Relaxed point defects in PbAs2O6 (P-31m)

Each is one defect in a periodic cell, named by the atoms that it adds and removes. Nearby atoms may have rearranged, and its site needn't be the most stable one. Unless it was free, the lattice is the bulk crystal's, which may come from another functional.

One interstitial As atom (As17O48Pb8, charge +3), loosely relaxed in r2SCAN:
73
Lattice="-4.8893 -8.4685 0 -9.7786 0 0 0 0 -11.0556" pbc="T T T"
As -12.23 -7.077 -10.511
O -8.267 -5.894 -9.372
O -5.429 -4.231 -9.366
O -8.282 -2.604 -9.364
O -3.416 -2.55 -9.392
O -10.742 -1.708 -9.387
O -2.919 -0.009 -9.393
O -12.852 -8.328 -9.285
O -10.824 -6.983 -9.293
O -5.752 -6.833 -9.324
O -12.995 -5.89 -9.289
O -10.356 -4.309 -9.312
O -5.861 -1.582 -9.31
As -7.3 -7.083 -8.326
As -9.673 -5.611 -8.262
As -4.962 -5.598 -8.269
As -9.791 -2.844 -8.316
As -4.873 -2.807 -8.318
As -7.331 -1.527 -8.259
As -2.434 -1.423 -8.298
As -12.211 -7.067 -7.92
O -8.833 -6.899 -7.32
O -6.43 -5.849 -7.271
O -9.15 -4.218 -7.266
O -4.272 -4.23 -7.316
O -6.379 -2.671 -7.263
O -11.285 -2.633 -7.284
O -8.86 -1.618 -7.308
O -3.94 -1.624 -7.281
O -1.846 -0.014 -7.292
O -3.972 -6.756 -7.158
O -11.166 -5.894 -7.156
O -6.823 -0.09 -7.158
Pb -7.318 -4.244 -5.463
Pb -2.451 -4.196 -5.457
Pb -4.836 -0.02 -5.453
Pb -0.025 -0.039 -5.455
O -5.839 -6.864 -3.806
O -10.719 -6.825 -3.81
O -13.167 -5.877 -3.805
O -8.286 -5.848 -3.81
O -5.451 -4.263 -3.807
O -10.358 -4.214 -3.798
O -8.246 -2.601 -3.815
O -3.376 -2.618 -3.817
O -10.704 -1.624 -3.814
O -5.795 -1.633 -3.802
O -7.877 -0.01 -3.807
O -3.014 -0.001 -3.816
As -12.217 -7.063 -2.793
As -7.349 -7.026 -2.789
As -4.886 -5.677 -2.766
As -9.794 -5.634 -2.768
As -4.899 -2.864 -2.786
As -9.73 -2.824 -2.789
As -7.304 -1.409 -2.769
As -2.439 -1.416 -2.826
O -11.604 -8.467 -1.74
O -13.74 -6.894 -1.739
O -8.849 -6.842 -1.745
O -6.393 -5.876 -1.733
O -11.305 -5.839 -1.733
O -4.31 -4.256 -1.742
O -9.208 -4.229 -1.735
O -6.38 -2.62 -1.738
O -11.238 -2.541 -1.73
O -3.902 -1.701 -1.731
O -8.816 -1.625 -1.741
O -1.952 -0.006 -1.734
Pb -7.324 -4.241 -0.065
Pb -2.446 -3.935 -0.144
Pb -0.262 -0.185 -0.145
Pb -4.602 -0.144 -0.141

One interstitial As atom (As17O48Pb8, charge +4, atomic moments summing to 0.9 μB), loosely relaxed in r2SCAN:
73
Lattice="-4.8893 -8.4685 0 -9.7786 0 0 0 0 -11.0556" pbc="T T T"
O -5.841 -6.835 -9.361
O -3.404 -5.856 -9.357
O -10.364 -4.226 -9.357
O -5.473 -4.24 -9.36
O -8.296 -2.606 -9.359
O -0.949 -1.627 -9.36
O -12.83 -8.467 -9.263
O -8.066 -8.465 -9.318
O -10.662 -6.964 -9.313
O -8.278 -5.837 -9.265
O -3.389 -2.624 -9.267
O -5.773 -1.498 -9.316
As -9.795 -8.467 -8.302
As -12.326 -7.006 -8.297
As -7.264 -7.005 -8.302
As -4.906 -5.645 -8.3
As -9.794 -5.543 -8.299
As -4.905 -2.922 -8.303
As -9.794 -2.819 -8.299
As -7.437 -1.461 -8.298
As -2.374 -1.459 -8.304
O -6.761 -8.467 -7.339
O -8.929 -6.968 -7.288
O -11.311 -5.84 -7.335
O -6.422 -2.629 -7.338
O -4.039 -1.499 -7.29
O -6.638 0 -7.284
O -3.973 -6.839 -7.24
O -6.406 -5.859 -7.242
O -9.228 -4.226 -7.241
O -4.337 -4.239 -7.244
O -1.519 -2.61 -7.244
O -8.86 -1.63 -7.239
Pb -12.23 -4.251 -5.415
Pb -7.339 -4.212 -5.416
Pb -0.048 0.001 -5.416
Pb -4.907 -0.001 -5.094
O -12.799 -8.467 -3.822
O -7.9 -8.466 -3.793
O -10.75 -6.818 -3.804
O -5.844 -6.836 -3.809
O -8.297 -5.869 -3.821
O -3.405 -5.852 -3.807
O -10.369 -4.227 -3.807
O -5.478 -4.236 -3.805
O -8.297 -2.607 -3.809
O -3.412 -2.588 -3.822
O -5.858 -1.641 -3.795
O -0.953 -1.623 -3.805
As -12.264 -7.042 -2.777
As -7.329 -7.043 -2.773
As -9.797 -5.619 -2.777
As -4.908 -5.644 -2.773
As -9.798 -2.821 -2.773
As -4.907 -2.845 -2.772
As -7.376 -1.423 -2.775
As -2.441 -1.421 -2.771
O -11.696 -8.467 -1.756
O -8.849 -6.824 -1.755
O -6.795 -8.467 -1.727
O -3.973 -6.841 -1.743
O -11.293 -5.876 -1.728
O -6.409 -5.858 -1.738
O -9.227 -4.229 -1.743
O -4.336 -4.237 -1.741
O -6.408 -2.597 -1.728
O -1.523 -2.612 -1.74
O -8.861 -1.629 -1.739
O -3.956 -1.646 -1.746
Pb -9.802 -8.463 -0.455
Pb -14.66 -8.466 -0.13
Pb -7.367 -4.253 -0.132
Pb -2.476 -4.212 -0.133

One interstitial As atom (As17O48Pb8, charge +2, atomic moments summing to 0.7 μB), loosely relaxed in r2SCAN:
73
Lattice="-4.8893 -8.4685 0 -9.7786 0 0 0 0 -11.0556" pbc="T T T"
As -11.741 -7.444 -10.773
O -12.753 -8.34 -9.412
O -8.247 -2.557 -9.389
O -0.946 -1.626 -9.367
O -7.809 -8.424 -9.307
O -5.762 -6.794 -9.265
O -8.252 -5.847 -9.318
O -10.335 -4.239 -9.312
O -5.435 -4.181 -9.296
O -3.381 -2.538 -9.334
O -5.798 -1.552 -9.322
O -10.774 -6.838 -9.226
O -3.316 -5.743 -9.131
As -7.284 -7.013 -8.253
As -9.754 -2.783 -8.337
As -4.874 -2.768 -8.268
As -7.308 -1.406 -8.316
As -2.408 -1.385 -8.257
As -9.688 -5.565 -8.237
As -4.899 -5.563 -8.218
As -12.242 -6.924 -8.031
O -8.842 -1.531 -7.359
O -11.706 -8.435 -7.253
O -9.131 -4.15 -7.269
O -11.243 -2.582 -7.266
O -6.393 -2.548 -7.256
O -6.736 -8.438 -7.234
O -8.811 -6.812 -7.242
O -6.397 -5.806 -7.211
O -4.341 -4.155 -7.195
O -3.92 -1.579 -7.248
O -3.966 -6.765 -7.101
O -11.172 -5.821 -7.14
Pb -7.324 -4.219 -5.499
Pb -2.441 -4.191 -5.49
Pb -9.804 -0.058 -5.499
Pb -4.891 -0.019 -5.496
O -3.413 -5.901 -3.854
O -7.89 -0.053 -3.866
O -10.733 -6.851 -3.839
O -5.869 -6.911 -3.823
O -8.297 -5.883 -3.809
O -10.376 -4.261 -3.778
O -5.494 -4.316 -3.828
O -3.419 -2.662 -3.843
O -8.308 -2.648 -3.812
O -10.74 -1.674 -3.81
O -5.851 -1.699 -3.842
O -3.048 -0.052 -3.819
As -12.246 -7.096 -2.867
As -7.375 -7.088 -2.797
As -9.8 -5.673 -2.767
As -4.915 -5.724 -2.794
As -9.786 -2.862 -2.754
As -4.938 -2.913 -2.818
As -7.356 -1.466 -2.803
As -2.469 -1.479 -2.828
O -13.753 -6.946 -1.808
O -11.324 -5.902 -1.753
O -4.341 -4.307 -1.767
O -6.422 -2.666 -1.768
O -3.961 -1.747 -1.778
O -6.75 -0.041 -1.806
O -8.874 -6.897 -1.748
O -6.408 -5.943 -1.735
O -9.224 -4.271 -1.716
O -1.528 -2.634 -1.731
O -8.858 -1.639 -1.744
O -1.968 -0.065 -1.736
Pb -4.404 -0.268 -0.071
Pb -0.227 -0.042 -0.089
Pb -7.312 -4.254 -0.03
Pb -2.511 -4.116 -0.034

O in place of one Pb atom (As16O49Pb7, charge +2, atomic moments summing to 1.8 μB), loosely relaxed in r2SCAN:
72
Lattice="-4.8893 -8.4685 0 -9.7786 0 0 0 0 -11.0556" pbc="T T T"
O -5.901 -6.702 -10.594
O -5.747 -6.982 -9.325
O -10.341 -4.259 -9.258
O -5.811 -1.645 -9.259
O -10.675 -6.873 -9.2
O -8.244 -5.901 -9.198
O -13.09 -5.828 -9.168
O -5.436 -4.279 -9.201
O -8.248 -2.651 -9.195
O -3.379 -2.661 -9.195
O -10.726 -1.651 -9.186
O -7.874 -0.005 -9.183
O -3.072 -0.046 -9.17
As -12.184 -7.094 -8.194
As -9.777 -5.635 -8.205
As -9.777 -2.838 -8.227
As -4.903 -2.822 -8.206
As -2.43 -1.462 -8.194
As -7.321 -1.422 -8.226
As -7.42 -7.137 -8.143
As -4.776 -5.606 -8.142
O -6.337 -5.96 -7.277
O -9.215 -4.241 -7.172
O -6.388 -2.611 -7.17
O -13.709 -6.887 -7.133
O -8.849 -6.851 -7.085
O -11.277 -5.856 -7.134
O -4.309 -4.23 -7.081
O -11.298 -2.671 -7.114
O -8.839 -1.626 -7.135
O -3.957 -1.631 -7.137
O -6.703 -0.019 -7.114
O -1.847 -0.04 -7.132
Pb -7.313 -4.268 -5.515
Pb -12.157 -4.244 -5.487
Pb -4.912 -0.061 -5.489
Pb -9.75 -0.047 -5.5
O -5.815 -6.865 -3.989
O -13.114 -5.852 -3.972
O -3.043 -0.037 -3.968
O -10.704 -6.893 -3.923
O -8.287 -5.909 -3.913
O -10.33 -4.264 -3.912
O -5.404 -4.246 -3.914
O -8.245 -2.658 -3.915
O -3.345 -2.644 -3.924
O -5.808 -1.655 -3.911
O -10.685 -1.646 -3.947
O -7.899 -0.039 -3.949
As -12.23 -7.094 -2.874
As -7.33 -7.091 -2.884
As -9.762 -5.686 -2.856
As -4.858 -5.666 -2.885
As -4.857 -2.857 -2.856
As -2.41 -1.424 -2.871
As -9.735 -2.832 -2.839
As -7.348 -1.454 -2.841
O -6.416 -5.822 -1.954
O -13.731 -6.875 -1.916
O -11.281 -5.885 -1.857
O -11.282 -2.66 -1.887
O -3.929 -1.642 -1.852
O -6.725 -0.028 -1.888
O -1.849 -0.013 -1.916
O -8.836 -6.887 -1.828
O -9.189 -4.275 -1.832
O -4.279 -4.26 -1.831
O -6.368 -2.648 -1.835
O -8.819 -1.661 -1.828
Pb -12.205 -4.242 -0.058
Pb -7.338 -4.237 -0.105
Pb -4.893 -0.02 -0.058

O in place of one Pb atom (As16O49Pb7, charge -2), loosely relaxed in r2SCAN:
72
Lattice="-4.8893 -8.4685 0 -9.7786 0 0 0 0 -11.0556" pbc="T T T"
Pb -7.338 -4.233 -11.053
O -10.7 -6.851 -9.327
O -5.812 -6.843 -9.288
O -8.26 -5.855 -9.32
O -13.131 -5.825 -9.284
O -10.346 -4.245 -9.321
O -5.454 -4.227 -9.325
O -8.244 -2.645 -9.285
O -3.371 -2.613 -9.321
O -10.7 -1.629 -9.285
O -5.807 -1.617 -9.325
O -7.899 -0.003 -9.296
O -3.048 -0.002 -9.267
As -12.225 -7.078 -8.3
As -7.298 -7.061 -8.29
As -9.767 -5.654 -8.29
As -4.89 -5.663 -8.293
As -9.779 -2.809 -8.289
As -4.877 -2.819 -8.291
As -7.335 -1.396 -8.299
As -2.408 -1.411 -8.289
O -4.323 -4.235 -7.251
O -6.377 -2.597 -7.252
O -13.71 -6.832 -7.225
O -8.822 -6.837 -7.244
O -11.265 -5.882 -7.249
O -6.391 -5.85 -7.211
O -9.213 -4.239 -7.248
O -11.28 -2.621 -7.208
O -8.816 -1.646 -7.22
O -3.93 -1.642 -7.242
O -6.745 -0.002 -7.221
O -1.869 -0.001 -7.218
Pb -12.219 -4.273 -5.563
Pb -7.331 -4.198 -5.564
Pb -9.744 -0.002 -5.549
Pb -4.884 -0.004 -5.55
O -13.164 -5.884 -3.872
O -8.28 -2.594 -3.867
O -7.869 -0.004 -3.853
O -5.826 -6.885 -3.793
O -10.719 -6.807 -3.844
O -8.279 -5.841 -3.835
O -5.443 -4.277 -3.842
O -10.338 -4.196 -3.838
O -3.395 -2.618 -3.843
O -5.833 -1.665 -3.846
O -0.936 -1.579 -3.789
O -7.939 -8.467 -3.74
As -12.228 -7.064 -2.786
As -7.359 -6.993 -2.77
As -4.858 -5.692 -2.768
As -9.804 -5.603 -2.799
As -4.915 -2.869 -2.803
As -9.754 -2.779 -2.764
As -2.474 -1.473 -2.772
As -7.341 -1.413 -2.786
O -13.694 -6.85 -1.766
O -11.302 -5.823 -1.776
O -6.399 -5.791 -1.776
O -4.293 -4.251 -1.771
O -9.196 -4.219 -1.761
O -11.301 -2.683 -1.78
O -6.415 -2.661 -1.78
O -8.804 -1.623 -1.765
O -6.679 -0.005 -1.806
O -8.89 -6.78 -1.739
O -4.006 -1.692 -1.743
O -2.125 -0.007 -1.502
O -1.002 -0.034 -0.679
Pb -12.223 -4.24 0.001
Pb -4.816 -0.001 -0.026

O in place of one Pb atom (As16O49Pb7, charge -4), loosely relaxed in r2SCAN:
72
Lattice="-4.8893 -8.4685 0 -9.7786 0 0 0 0 -11.0556" pbc="T T T"
O -4.887 -4.861 -11.054
Pb -6.909 -4.378 -11.05
O -10.718 -6.91 -9.274
O -8.238 -5.95 -9.256
O -10.339 -4.312 -9.276
O -10.756 -1.709 -9.286
O -5.813 -6.904 -9.175
O -8.24 -2.654 -9.217
O -3.482 -2.723 -9.201
O -5.835 -1.642 -9.175
O -3.068 -0.091 -9.248
O -7.931 -0.005 -9.226
O -3.377 -5.806 -9.123
O -5.779 -4.247 -8.852
As -9.753 -5.693 -8.266
As -9.787 -2.88 -8.29
As -2.446 -1.518 -8.261
As -7.314 -7.155 -8.215
As -12.244 -7.083 -8.214
As -7.392 -1.406 -8.209
As -4.936 -5.699 -8.139
As -4.951 -2.855 -8.084
O -8.843 -6.913 -7.202
O -11.236 -5.925 -7.192
O -9.197 -4.287 -7.212
O -11.294 -2.711 -7.211
O -8.897 -1.665 -7.183
O -1.896 -0.119 -7.195
O -13.713 -6.863 -7.115
O -4.344 -4.274 -7.054
O -3.926 -1.683 -7.141
O -6.81 -0.004 -7.144
O -6.396 -6.043 -7.038
O -6.411 -2.496 -7.034
Pb -12.198 -4.298 -5.52
Pb -7.354 -4.296 -5.54
Pb -9.777 -0.022 -5.53
Pb -4.888 -0.048 -5.532
O -13.157 -6.038 -4.025
O -5.431 -4.272 -4.006
O -3.365 -2.49 -4.031
O -10.711 -6.907 -3.864
O -5.84 -6.857 -3.946
O -8.312 -5.918 -3.865
O -10.656 -1.661 -3.876
O -5.847 -1.678 -3.919
O -7.878 -0.116 -3.865
O -2.965 -0.001 -3.92
O -10.353 -4.285 -3.849
O -8.258 -2.711 -3.847
As -4.823 -2.85 -2.976
As -4.837 -5.697 -2.922
As -2.385 -1.404 -2.853
As -12.238 -7.15 -2.848
As -7.307 -7.086 -2.845
As -9.8 -5.692 -2.795
As -9.766 -2.878 -2.77
As -7.33 -1.516 -2.799
O -4.001 -4.244 -2.206
O -13.739 -6.901 -1.887
O -6.391 -5.811 -1.935
O -6.296 -2.722 -1.859
O -3.938 -1.642 -1.884
O -8.837 -6.913 -1.79
O -11.314 -5.949 -1.806
O -9.216 -4.311 -1.783
O -1.539 -2.656 -1.847
O -8.8 -1.705 -1.774
O -6.708 -0.088 -1.814
O -1.842 -0.006 -1.832
Pb -2.864 -4.38 -0.011
Pb -4.888 -0.049 0.001

O in place of one Pb atom (As16O49Pb7, charge -1, atomic moments summing to 0.8 μB), loosely relaxed in r2SCAN:
72
Lattice="-4.8893 -8.4685 0 -9.7786 0 0 0 0 -11.0556" pbc="T T T"
Pb -12.237 -4.267 -11.027
Pb -7.352 -4.206 -11.025
Pb -4.946 -0.004 -11.026
O -10.714 -6.844 -9.334
O -5.827 -6.848 -9.303
O -8.269 -5.848 -9.324
O -3.367 -5.83 -9.279
O -10.358 -4.241 -9.322
O -5.468 -4.231 -9.327
O -8.258 -2.637 -9.284
O -3.383 -2.619 -9.329
O -10.714 -1.624 -9.296
O -5.822 -1.622 -9.329
O -7.903 -0.001 -9.296
O -3.052 -0.002 -9.294
As -12.233 -7.077 -8.296
As -7.312 -7.06 -8.3
As -4.909 -5.669 -8.297
As -9.774 -5.647 -8.293
As -9.793 -2.804 -8.293
As -4.884 -2.827 -8.294
As -7.346 -1.396 -8.296
As -2.424 -1.413 -8.3
O -8.84 -6.845 -7.259
O -11.273 -5.882 -7.255
O -9.221 -4.236 -7.252
O -4.332 -4.24 -7.255
O -6.387 -2.599 -7.26
O -3.948 -1.637 -7.255
O -13.723 -6.842 -7.232
O -6.403 -5.857 -7.219
O -1.514 -2.619 -7.221
O -8.83 -1.635 -7.224
O -6.736 -0.003 -7.219
O -1.884 -0.003 -7.238
Pb -12.213 -4.276 -5.585
Pb -7.323 -4.2 -5.584
Pb -9.759 -0.002 -5.572
Pb -4.888 -0.004 -5.583
O -8.288 -5.861 -3.861
O -3.403 -2.605 -3.867
O -10.722 -6.832 -3.829
O -5.83 -6.842 -3.804
O -13.15 -5.859 -3.848
O -10.341 -4.23 -3.823
O -5.453 -4.242 -3.823
O -8.262 -2.611 -3.849
O -5.831 -1.635 -3.822
O -0.939 -1.625 -3.802
O -7.899 -0.003 -3.831
O -2.954 0 -3.638
As -12.237 -7.066 -2.775
As -7.335 -6.94 -2.797
As -4.847 -5.65 -2.777
As -9.801 -5.64 -2.791
As -9.736 -2.822 -2.777
As -4.911 -2.834 -2.79
As -2.449 -1.532 -2.8
As -7.35 -1.408 -2.773
O -13.725 -6.844 -1.768
O -6.401 -5.794 -1.778
O -9.183 -4.251 -1.764
O -4.29 -4.223 -1.765
O -11.295 -2.684 -1.784
O -8.836 -1.633 -1.763
O -6.725 -0.003 -1.781
O -8.82 -6.824 -1.75
O -11.274 -5.865 -1.74
O -6.387 -2.614 -1.742
O -3.928 -1.657 -1.746
O -1.827 -0.002 -1.614
O -1.008 -0.003 -0.595

O in place of one Pb atom (As16O49Pb7, charge -3, atomic moments summing to 0.9 μB), loosely relaxed in r2SCAN:
72
Lattice="-4.8893 -8.4685 0 -9.7786 0 0 0 0 -11.0556" pbc="T T T"
Pb -2.619 -4.304 -11.036
O -10.711 -6.903 -9.309
O -8.245 -5.94 -9.272
O -10.335 -4.301 -9.278
O -10.726 -1.702 -9.274
O -3.057 -0.095 -9.251
O -7.9 -0.04 -9.268
O -5.816 -6.907 -9.219
O -3.394 -5.845 -9.205
O -8.226 -2.679 -9.24
O -3.402 -2.73 -9.206
O -5.801 -1.671 -9.22
O -5.657 -4.292 -9.008
As -12.23 -7.11 -8.267
As -9.76 -5.703 -8.272
As -9.768 -2.873 -8.278
As -7.316 -7.149 -8.245
As -4.92 -5.732 -8.165
As -2.419 -1.504 -8.247
As -7.349 -1.434 -8.241
As -4.909 -2.881 -8.143
O -13.704 -6.899 -7.165
O -8.841 -6.914 -7.218
O -11.26 -5.93 -7.227
O -9.199 -4.297 -7.22
O -11.261 -2.685 -7.183
O -8.845 -1.679 -7.197
O -3.92 -1.703 -7.157
O -1.886 -0.095 -7.195
O -6.77 -0.029 -7.188
O -6.395 -6.008 -7.093
O -4.333 -4.302 -7.105
O -6.392 -2.576 -7.111
Pb -12.197 -4.3 -5.526
Pb -7.357 -4.3 -5.534
Pb -9.776 -0.064 -5.531
Pb -4.887 -0.054 -5.531
O -13.16 -6.009 -3.971
O -5.442 -4.301 -3.956
O -3.385 -2.568 -3.954
O -5.851 -6.895 -3.896
O -8.292 -2.683 -3.874
O -10.706 -1.674 -3.863
O -5.853 -1.698 -3.902
O -7.887 -0.094 -3.865
O -3.005 -0.025 -3.871
O -10.713 -6.908 -3.845
O -8.29 -5.922 -3.83
O -10.354 -4.294 -3.84
As -4.854 -5.731 -2.897
As -4.865 -2.879 -2.919
As -12.236 -7.147 -2.816
As -7.322 -7.108 -2.792
As -9.793 -5.701 -2.789
As -9.787 -2.872 -2.781
As -7.355 -1.501 -2.812
As -2.427 -1.433 -2.821
O -4.115 -4.29 -2.056
O -6.376 -5.847 -1.852
O -6.375 -2.732 -1.856
O -13.736 -6.904 -1.843
O -8.844 -6.905 -1.752
O -11.306 -5.941 -1.79
O -9.219 -4.299 -1.78
O -1.553 -2.681 -1.821
O -8.828 -1.699 -1.787
O -3.972 -1.673 -1.839
O -6.716 -0.092 -1.809
O -1.876 -0.039 -1.793
Pb -7.154 -4.303 -0.025
O -4.886 -4.127 -0.004
Pb -4.887 -0.111 -0.002

O in place of one As atom (As15O49Pb8, charge +1, atomic moments summing to 1.8 μB), loosely relaxed in r2SCAN:
72
Lattice="-4.8893 -8.4685 0 -9.7786 0 0 0 0 -11.0556" pbc="T T T"
O -5.179 -4.337 -9.519
O -5.978 -6.823 -9.441
O -3.531 -5.923 -9.447
O -7.85 -8.403 -9.321
O -10.877 -6.801 -9.305
O -8.371 -5.82 -9.307
O -10.44 -4.202 -9.257
O -8.287 -2.678 -9.275
O -3.324 -2.565 -9.264
O -5.809 -1.782 -9.318
O -10.67 -1.585 -9.275
O -7.915 -0.066 -9.259
O -4.765 -5.532 -8.886
As -9.866 -5.633 -8.272
As -7.317 -1.506 -8.27
As -2.397 -1.34 -8.262
As -7.373 -6.956 -8.231
As -9.798 -2.825 -8.225
As -4.78 -2.804 -8.158
As -12.263 -7.177 -8.132
O -8.944 -6.87 -7.274
O -6.735 -8.399 -7.232
O -11.345 -5.875 -7.204
O -9.267 -4.248 -7.193
O -6.384 -2.69 -7.23
O -1.504 -2.542 -7.185
O -8.809 -1.664 -7.188
O -3.931 -1.49 -7.244
O -6.66 -0.116 -7.248
O -13.645 -6.97 -7.079
O -6.557 -5.824 -7.147
O -4.252 -4.089 -7.113
Pb -4.853 -8.403 -5.608
Pb -7.306 -4.304 -5.592
Pb -2.521 -4.23 -5.587
Pb -9.765 -8.433 -5.484
O -12.789 -8.463 -3.825
O -7.906 -8.459 -3.805
O -10.72 -6.836 -3.791
O -5.821 -6.849 -3.833
O -8.274 -5.858 -3.815
O -3.375 -5.846 -3.818
O -10.355 -4.234 -3.815
O -5.466 -4.229 -3.83
O -8.249 -2.625 -3.842
O -3.381 -2.596 -3.815
O -5.815 -1.613 -3.807
O -0.927 -1.602 -3.839
As -7.331 -7.056 -2.779
As -12.226 -7.049 -2.771
As -9.784 -5.64 -2.772
As -4.882 -5.641 -2.797
As -9.767 -2.817 -2.826
As -4.889 -2.816 -2.78
As -7.325 -1.411 -2.795
As -2.438 -1.396 -2.788
O -3.962 -6.846 -1.753
O -6.394 -5.847 -1.767
O -4.312 -4.23 -1.763
O -11.268 -2.595 -1.768
O -8.84 -1.622 -1.776
O -6.747 -8.462 -1.742
O -8.834 -6.834 -1.728
O -11.287 -5.849 -1.724
O -9.205 -4.22 -1.745
O -6.402 -2.614 -1.745
O -3.94 -1.622 -1.732
O -6.768 0.001 -1.743
Pb -7.387 -4.275 -0.069
Pb -2.42 -4.131 -0.086
Pb -9.794 -8.466 -0.005
Pb -9.756 -0.038 -0.03

O in place of one As atom (As15O49Pb8, charge +3), loosely relaxed in r2SCAN:
72
Lattice="-4.8893 -8.4685 0 -9.7786 0 0 0 0 -11.0556" pbc="T T T"
O -5.85 -6.629 -9.351
O -3.561 -5.99 -9.36
O -5.246 -4.341 -9.37
O -7.762 -8.332 -9.215
O -10.902 -6.788 -9.218
O -8.344 -5.792 -9.196
O -10.433 -4.191 -9.164
O -8.267 -2.701 -9.157
O -3.295 -2.571 -9.199
O -5.789 -1.814 -9.211
O -10.641 -1.57 -9.173
O -7.924 -0.093 -9.195
O -4.884 -5.634 -8.799
As -9.887 -5.634 -8.2
As -7.292 -1.508 -8.188
As -2.379 -1.319 -8.199
As -12.325 -7.181 -8.071
As -7.394 -6.908 -8.068
As -9.785 -2.818 -8.135
As -4.731 -2.836 -8.07
O -8.989 -6.873 -7.198
O -3.903 -1.477 -7.196
O -6.667 -0.108 -7.193
O -6.681 -8.381 -7.112
O -11.398 -5.827 -7.123
O -9.266 -4.248 -7.077
O -6.371 -2.712 -7.104
O -1.501 -2.549 -7.083
O -8.805 -1.651 -7.078
O -6.574 -5.813 -6.963
O -4.215 -4.096 -6.968
O -13.669 -7 -6.948
Pb -14.612 -8.418 -5.594
Pb -7.327 -4.298 -5.594
Pb -2.519 -4.213 -5.596
Pb -9.78 -8.464 -5.499
O -8.243 -2.656 -3.951
O -0.91 -1.577 -3.953
O -12.806 -8.468 -3.924
O -7.894 -8.463 -3.876
O -5.799 -6.885 -3.941
O -10.726 -6.832 -3.872
O -8.266 -5.843 -3.927
O -3.362 -5.817 -3.934
O -10.397 -4.234 -3.944
O -5.504 -4.236 -3.944
O -3.373 -2.619 -3.918
O -5.828 -1.633 -3.875
As -7.327 -7.065 -2.859
As -12.217 -7.039 -2.852
As -9.795 -5.644 -2.861
As -4.886 -5.643 -2.902
As -9.78 -2.823 -2.931
As -4.905 -2.824 -2.856
As -7.323 -1.42 -2.867
As -2.437 -1.392 -2.862
O -3.962 -6.843 -1.871
O -6.392 -5.846 -1.879
O -9.213 -4.219 -1.873
O -4.316 -4.239 -1.874
O -11.273 -2.609 -1.879
O -8.849 -1.632 -1.885
O -6.739 -8.465 -1.813
O -8.836 -6.831 -1.834
O -11.293 -5.839 -1.804
O -6.412 -2.627 -1.812
O -3.946 -1.628 -1.832
O -6.775 0 -1.832
Pb -7.402 -4.27 -0.085
Pb -2.432 -4.15 -0.079
Pb -9.712 -0.034 -0.073
Pb -4.899 -0.002 -0.015

O in place of one As atom (As15O49Pb8, charge -1), loosely relaxed in r2SCAN:
72
Lattice="-4.8893 -8.4685 0 -9.7786 0 0 0 0 -11.0556" pbc="T T T"
Pb -9.774 -8.463 -11.031
O -5.867 -6.62 -9.521
O -3.512 -6.015 -9.499
O -5.224 -4.376 -9.547
O -7.741 -8.331 -9.41
O -10.919 -6.771 -9.406
O -8.384 -5.825 -9.351
O -5.79 -1.829 -9.385
O -10.435 -4.187 -9.313
O -8.261 -2.71 -9.301
O -3.305 -2.52 -9.339
O -10.627 -1.574 -9.318
O -7.891 -0.114 -9.325
O -4.912 -5.612 -8.939
As -9.9 -5.646 -8.335
As -9.775 -2.824 -8.261
As -7.283 -1.511 -8.315
As -2.37 -1.301 -8.336
As -12.318 -7.167 -8.192
As -7.394 -6.923 -8.206
As -4.738 -2.791 -8.173
O -9.026 -6.936 -7.366
O -6.598 -0.11 -7.351
O -6.721 -8.385 -7.297
O -11.354 -5.878 -7.277
O -6.337 -2.65 -7.258
O -3.918 -1.397 -7.346
O -6.636 -5.832 -7.163
O -9.289 -4.271 -7.244
O -4.193 -4.028 -7.164
O -1.496 -2.521 -7.247
O -8.772 -1.683 -7.228
O -13.621 -7.036 -7.122
Pb -4.862 -8.401 -5.658
Pb -7.297 -4.292 -5.659
Pb -2.52 -4.254 -5.66
Pb -9.791 -8.45 -5.517
O -12.797 -8.465 -3.758
O -7.915 -8.467 -3.758
O -10.719 -6.841 -3.762
O -5.83 -6.842 -3.77
O -8.277 -5.858 -3.761
O -3.384 -5.853 -3.767
O -5.465 -4.23 -3.769
O -3.386 -2.605 -3.763
O -5.826 -1.611 -3.761
O -10.355 -4.232 -3.735
O -8.276 -2.607 -3.734
O -0.939 -1.621 -3.729
As -4.894 -5.643 -2.753
As -12.228 -7.053 -2.74
As -7.333 -7.055 -2.743
As -9.782 -5.64 -2.735
As -9.782 -2.822 -2.731
As -4.891 -2.82 -2.745
As -7.338 -1.411 -2.736
As -2.447 -1.413 -2.734
O -11.654 -8.466 -1.687
O -6.769 -8.466 -1.694
O -8.845 -6.845 -1.688
O -3.954 -6.84 -1.702
O -11.286 -5.864 -1.69
O -6.398 -5.86 -1.7
O -9.216 -4.235 -1.662
O -4.323 -4.231 -1.705
O -6.396 -2.608 -1.695
O -1.509 -2.605 -1.663
O -8.835 -1.631 -1.66
O -3.954 -1.623 -1.684
Pb -7.378 -4.257 -0.052
Pb -2.452 -4.19 -0.038
Pb -9.734 -0.016 -0.04
